Relaxed structures from a DFT study of these cases:
- Ta (Im-3m)
- pseudomorphic Ta on Rh(110)

They can include metastable forms and reference structures, such as a clean host or a free molecule. Learned potentials proposed many of the starting structures, and made any amorphous part.

Whole layers (Rh11Ta, net moment 1.9 μB), relaxed in r2SCAN+rVV10 with the first 3 atoms held:
12
Lattice="2.6787 0 0 0 3.7882 0 0 0 35.4" pbc="T T F"
Rh 0 0 2
Rh 1.339 1.894 3.339
Rh 0 0 4.679
Rh 1.339 1.894 6.03
Rh 0 0 7.336
Rh 1.339 1.894 8.682
Rh 0 0 10.017
Rh 1.339 1.894 11.35
Rh 0 0 12.714
Rh 1.339 1.894 14.076
Rh 0 0 15.486
Ta 1.339 1.894 16.715

Whole layers (Rh11Ta, net moment 0.6 μB), relaxed in PBEsol with the first 3 atoms held:
12
Lattice="2.673 0 0 0 3.7802 0 0 0 35.3253" pbc="T T F"
Rh 0 0 1.996
Rh 1.337 1.89 3.332
Rh 0 0 4.669
Rh 1.337 1.89 6.014
Rh 0 0 7.318
Rh 1.337 1.89 8.662
Rh 0 0 9.994
Rh 1.337 1.89 11.326
Rh 0 0 12.685
Rh 1.337 1.89 14.043
Rh 0 0 15.442
Ta 1.337 1.89 16.674

Whole layers (Rh11Ta, net moment 0.6 μB), relaxed in rev-vdW-DF2 with the first 3 atoms held:
12
Lattice="2.6953 0 0 0 3.8117 0 0 0 35.6195" pbc="T T F"
Rh 0 0 2.012
Rh 1.348 1.906 3.36
Rh 0 0 4.708
Rh 1.348 1.906 6.065
Rh 0 0 7.379
Rh 1.348 1.906 8.734
Rh 0 0 10.077
Rh 1.348 1.906 11.42
Rh 0 0 12.79
Rh 1.348 1.906 14.163
Rh 0 0 15.582
Ta 1.348 1.906 16.801

Whole layers (Rh11Ta, net moment 0.7 μB), relaxed in RPBE with the first 3 atoms held:
12
Lattice="2.725 0 0 0 3.8538 0 0 0 36.0131" pbc="T T F"
Rh 0 0 2.035
Rh 1.363 1.927 3.397
Rh 0 0 4.76
Rh 1.363 1.927 6.134
Rh 0 0 7.46
Rh 1.363 1.927 8.829
Rh 0 0 10.189
Rh 1.363 1.927 11.544
Rh 0 0 12.93
Rh 1.363 1.927 14.323
Rh 0 0 15.769
Ta 1.363 1.927 16.974

Whole layers (Rh11Ta2), relaxed in PBEsol with the first 3 atoms held:
13
Lattice="2.673 0 0 0 3.7802 0 0 0 35.3253" pbc="T T F"
Rh 0 0 1.996
Rh 1.337 1.89 3.332
Rh 0 0 4.669
Rh 1.337 1.89 6.017
Rh 0 0 7.317
Rh 1.337 1.89 8.668
Rh 0 0 9.999
Rh 1.337 1.89 11.318
Rh 0 0 12.692
Rh 1.337 1.89 14.02
Rh 0 0 15.394
Ta 1.337 1.89 16.773
Ta 0 0 18.468

Whole layers (Rh11Ta2), relaxed in rev-vdW-DF2 with the first 3 atoms held:
13
Lattice="2.6953 0 0 0 3.8117 0 0 0 35.6195" pbc="T T F"
Rh 0 0 2.012
Rh 1.348 1.906 3.36
Rh 0 0 4.708
Rh 1.348 1.906 6.069
Rh 0.001 0 7.378
Rh 1.348 1.906 8.74
Rh 0.001 0 10.083
Rh 1.349 1.906 11.412
Rh 0.001 0 12.799
Rh 1.349 1.906 14.138
Rh 0.002 0 15.529
Ta 1.35 1.906 16.909
Ta 0.002 0 18.609

Whole layers (Rh11Ta2), relaxed in RPBE with the first 3 atoms held:
13
Lattice="2.725 0 0 0 3.8538 0 0 0 36.0131" pbc="T T F"
Rh 0 0 2.035
Rh 1.363 1.927 3.397
Rh 0 0 4.76
Rh 1.363 1.927 6.137
Rh 0 0 7.459
Rh 1.363 1.927 8.836
Rh 0 0 10.195
Rh 1.363 1.927 11.537
Rh 0 0 12.942
Rh 1.362 1.927 14.296
Rh 2.725 0 15.708
Ta 1.362 1.927 17.094
Ta 0 0 18.803

Whole layers (Rh11Ta2, net moment 1.5 μB), relaxed in r2SCAN+rVV10 with the first 3 atoms held:
13
Lattice="2.6787 0 0 0 3.7882 0 0 0 35.4" pbc="T T F"
Rh 0 0 2
Rh 1.339 1.894 3.339
Rh 0 0 4.679
Rh 1.34 1.894 6.033
Rh 0.001 0 7.334
Rh 1.34 1.894 8.69
Rh 0.001 0 10.023
Rh 1.341 1.894 11.344
Rh 0.002 0 12.724
Rh 1.342 1.894 14.053
Rh 0.003 0 15.435
Ta 1.342 1.894 16.814
Ta 0.003 0 18.529

Whole layers (Rh11Ta2, net moment 2.6 μB), relaxed in r2SCAN+rVV10 with the first 3 atoms held:
13
Lattice="2.6787 0 0 0 3.7882 0 0 0 35.4" pbc="T T F"
Rh 0 0 2
Rh 1.339 1.894 3.339
Rh 0 0 4.679
Rh 1.339 1.894 6.033
Rh 0 0 7.336
Rh 1.339 1.894 8.687
Rh 0 0 10.026
Rh 1.339 1.894 11.34
Rh 0 0 12.715
Rh 1.339 1.894 14.045
Rh 0 0 15.456
Ta 1.339 1.894 16.754
Ta 1.339 0 18.728

Whole layers (Rh11Ta2, net moment 1.6 μB), relaxed in r2SCAN+rVV10 with the first 3 atoms held:
13
Lattice="2.6787 0 0 0 3.7882 0 0 0 35.4" pbc="T T F"
Rh 0 0 2
Rh 1.339 1.894 3.339
Rh 0 0 4.679
Rh 1.339 1.894 6.031
Rh 0 0 7.339
Rh 1.339 1.894 8.692
Rh 0 0 10.022
Rh 1.339 1.894 11.356
Rh 0 0 12.703
Rh 1.339 1.894 14.067
Rh 0 0 15.353
Ta 0 1.894 17.015
Ta 1.339 0 18.694

Whole layers (Rh11Ta2, net moment 1.1 μB), relaxed in r2SCAN+rVV10 with the first 3 atoms held:
13
Lattice="2.6787 0 0 0 3.7882 0 0 0 35.4" pbc="T T F"
Rh 0 0 2
Rh 1.339 1.894 3.339
Rh 0 0 4.679
Rh 1.339 1.894 6.031
Rh 0 0 7.334
Rh 1.339 1.894 8.693
Rh 0 0 10.018
Rh 1.339 1.894 11.355
Rh 0 0 12.711
Rh 1.339 1.894 14.061
Rh 0 0 15.36
Ta 0 1.894 16.957
Ta 0 0 18.884

Whole layers (Rh11Ta3), relaxed in PBEsol with the first 3 atoms held:
14
Lattice="2.673 0 0 0 3.7802 0 0 0 35.3253" pbc="T T F"
Rh 0 0 1.996
Rh 1.337 1.89 3.332
Rh 0 0 4.669
Rh 1.338 1.89 6.016
Rh 0.002 0 7.317
Rh 1.339 1.89 8.666
Rh 0.003 0 9.997
Rh 1.34 1.89 11.32
Rh 0.005 0 12.69
Rh 1.342 1.89 14.025
Rh 0.006 0 15.422
Ta 1.343 1.89 16.749
Ta 0.007 0 18.51
Ta 1.343 1.89 20.112

Whole layers (Rh11Ta3), relaxed in rev-vdW-DF2 with the first 3 atoms held:
14
Lattice="2.6953 0 0 0 3.8117 0 0 0 35.6195" pbc="T T F"
Rh 0 0 2.012
Rh 1.348 1.906 3.36
Rh 0 0 4.708
Rh 1.347 1.906 6.068
Rh 2.695 0 7.378
Rh 1.347 1.906 8.739
Rh 2.695 0 10.081
Rh 1.347 1.906 11.414
Rh 2.694 0 12.797
Rh 1.347 1.906 14.144
Rh 2.694 0 15.558
Ta 1.347 1.906 16.883
Ta 2.694 0 18.651
Ta 1.347 1.906 20.253

Whole layers (Rh11Ta3, net moment 0.2 μB), relaxed in RPBE with the first 3 atoms held:
14
Lattice="2.725 0 0 0 3.8538 0 0 0 36.0131" pbc="T T F"
Rh 0 0 2.035
Rh 1.363 1.927 3.397
Rh 0 0 4.76
Rh 1.363 1.927 6.137
Rh 0 0 7.459
Rh 1.362 1.927 8.835
Rh 2.725 0 10.192
Rh 1.362 1.927 11.538
Rh 2.725 0 12.94
Rh 1.362 1.927 14.3
Rh 0 0 15.736
Ta 1.363 1.927 17.067
Ta 0 0 18.853
Ta 1.363 1.927 20.453

Whole layers (Rh11Ta3, net moment 0.7 μB), relaxed in r2SCAN+rVV10 with the first 3 atoms held:
14
Lattice="2.6787 0 0 0 3.7882 0 0 0 35.4" pbc="T T F"
Rh 0 0 2
Rh 1.339 1.894 3.339
Rh 0 0 4.679
Rh 1.339 1.894 6.033
Rh 2.678 0 7.334
Rh 1.339 1.894 8.689
Rh 2.678 0 10.021
Rh 1.339 1.894 11.344
Rh 2.678 0 12.722
Rh 1.339 1.894 14.057
Rh 0 0 15.46
Ta 1.34 1.894 16.792
Ta 0.001 0 18.556
Ta 1.34 1.894 20.175

Whole layers (Rh11Ta3, net moment 1.4 μB), relaxed in r2SCAN+rVV10 with the first 3 atoms held:
14
Lattice="2.6787 0 0 0 3.7882 0 0 0 35.4" pbc="T T F"
Rh 0 0 2
Rh 1.339 1.894 3.339
Rh 0 0 4.679
Rh 1.339 1.894 6.032
Rh 0 0 7.336
Rh 1.339 1.894 8.688
Rh 0 0 10.025
Rh 1.339 1.894 11.342
Rh 0 0 12.723
Rh 1.339 1.894 14.05
Rh 0 0 15.457
Ta 1.339 1.894 16.745
Ta 1.339 0 18.717
Ta 1.339 1.894 20.608

Whole layers (Rh11Ta3, net moment 1.6 μB), relaxed in r2SCAN+rVV10 with the first 3 atoms held:
14
Lattice="2.6787 0 0 0 3.7882 0 0 0 35.4" pbc="T T F"
Rh 0 0 2
Rh 1.339 1.894 3.339
Rh 0 0 4.679
Rh 1.339 1.894 6.033
Rh 2.678 0 7.334
Rh 1.339 1.894 8.689
Rh 2.678 0 10.021
Rh 1.338 1.894 11.345
Rh 2.677 0 12.722
Rh 1.338 1.894 14.057
Rh 2.677 0 15.46
Ta 1.337 1.894 16.792
Ta 2.676 0 18.556
Ta 1.336 1.894 20.174

Whole layers (Rh11Ta3, net moment 1.5 μB), relaxed in r2SCAN+rVV10 with the first 3 atoms held:
14
Lattice="2.6787 0 0 0 3.7882 0 0 0 35.4" pbc="T T F"
Rh 0 0 2
Rh 1.339 1.894 3.339
Rh 0 0 4.679
Rh 1.339 1.894 6.031
Rh 0 0 7.338
Rh 1.339 1.894 8.694
Rh 0 0 10.022
Rh 1.339 1.894 11.357
Rh 0 0 12.712
Rh 1.339 1.894 14.065
Rh 0 0 15.364
Ta 0 1.894 16.964
Ta 1.339 0 18.582
Ta 1.339 1.894 20.477

Whole layers (Rh11Ta3, net moment 1.7 μB), relaxed in r2SCAN+rVV10 with the first 3 atoms held:
14
Lattice="2.6787 0 0 0 3.7882 0 0 0 35.4" pbc="T T F"
Rh 0 0 2
Rh 1.339 1.894 3.339
Rh 0 0 4.679
Rh 1.339 1.894 6.03
Rh 0 0 7.339
Rh 1.339 1.894 8.693
Rh 0 0 10.02
Rh 1.339 1.894 11.359
Rh 0 0 12.702
Rh 1.339 1.894 14.061
Rh 0 0 15.378
Ta 0 1.894 16.975
Ta 0 0 19.001
Ta 1.339 1.894 20.6

Whole layers (Rh11Ta3, net moment 1.8 μB), relaxed in r2SCAN+rVV10 with the first 3 atoms held:
14
Lattice="2.6787 0 0 0 3.7882 0 0 0 35.4" pbc="T T F"
Rh 0 0 2
Rh 1.339 1.894 3.339
Rh 0 0 4.679
Rh 1.339 1.894 6.029
Rh 0 0 7.34
Rh 1.339 1.894 8.691
Rh 0 0 10.018
Rh 1.339 1.894 11.36
Rh 0 0 12.7
Rh 1.339 1.894 14.062
Rh 0 0 15.376
Ta 0 1.894 16.977
Ta 0 0 18.962
Ta 0 1.894 20.855

Whole layers (Rh11Ta, net moment 1.2 μB), relaxed in r2SCAN+rVV10 with the first 3 atoms held:
12
Lattice="2.6787 0 0 0 3.7882 0 0 0 35.4" pbc="T T F"
Rh 0 0 2
Rh 1.339 1.894 3.339
Rh 0 0 4.679
Rh 1.339 1.894 6.024
Rh 0 0 7.342
Rh 1.339 1.894 8.684
Rh 0 0 10.014
Rh 1.339 1.894 11.387
Rh 0 0 12.719
Rh 1.339 1.894 14.078
Ta 0 0 15.468
Rh 1.339 1.894 16.834

Whole layers (Rh11Ta), relaxed in PBEsol with the first 3 atoms held:
12
Lattice="2.673 0 0 0 3.7802 0 0 0 35.3253" pbc="T T F"
Rh 0 0 1.996
Rh 1.337 1.89 3.332
Rh 0 0 4.669
Rh 1.337 1.89 6.008
Rh 0 0 7.323
Rh 1.337 1.89 8.661
Rh 0 0 9.989
Rh 1.337 1.89 11.356
Rh 0 0 12.688
Rh 1.337 1.89 14.038
Ta 0 0 15.437
Rh 1.337 1.89 16.786

Whole layers (Rh11Ta), relaxed in rev-vdW-DF2 with the first 3 atoms held:
12
Lattice="2.6953 0 0 0 3.8117 0 0 0 35.6195" pbc="T T F"
Rh 0 0 2.012
Rh 1.348 1.906 3.36
Rh 0 0 4.708
Rh 1.348 1.906 6.06
Rh 0 0 7.385
Rh 1.348 1.906 8.736
Rh 0 0 10.074
Rh 1.348 1.906 11.454
Rh 0 0 12.797
Rh 1.348 1.906 14.161
Ta 0 0 15.559
Rh 1.348 1.906 16.925

Whole layers (Rh11Ta), relaxed in RPBE with the first 3 atoms held:
12
Lattice="2.725 0 0 0 3.8538 0 0 0 36.0131" pbc="T T F"
Rh 0 0 2.035
Rh 1.363 1.927 3.397
Rh 0 0 4.76
Rh 1.363 1.927 6.128
Rh 0 0 7.467
Rh 1.363 1.927 8.831
Rh 0 0 10.184
Rh 1.363 1.927 11.581
Rh 0 0 12.938
Rh 1.363 1.927 14.323
Ta 0 0 15.722
Rh 1.363 1.927 17.108
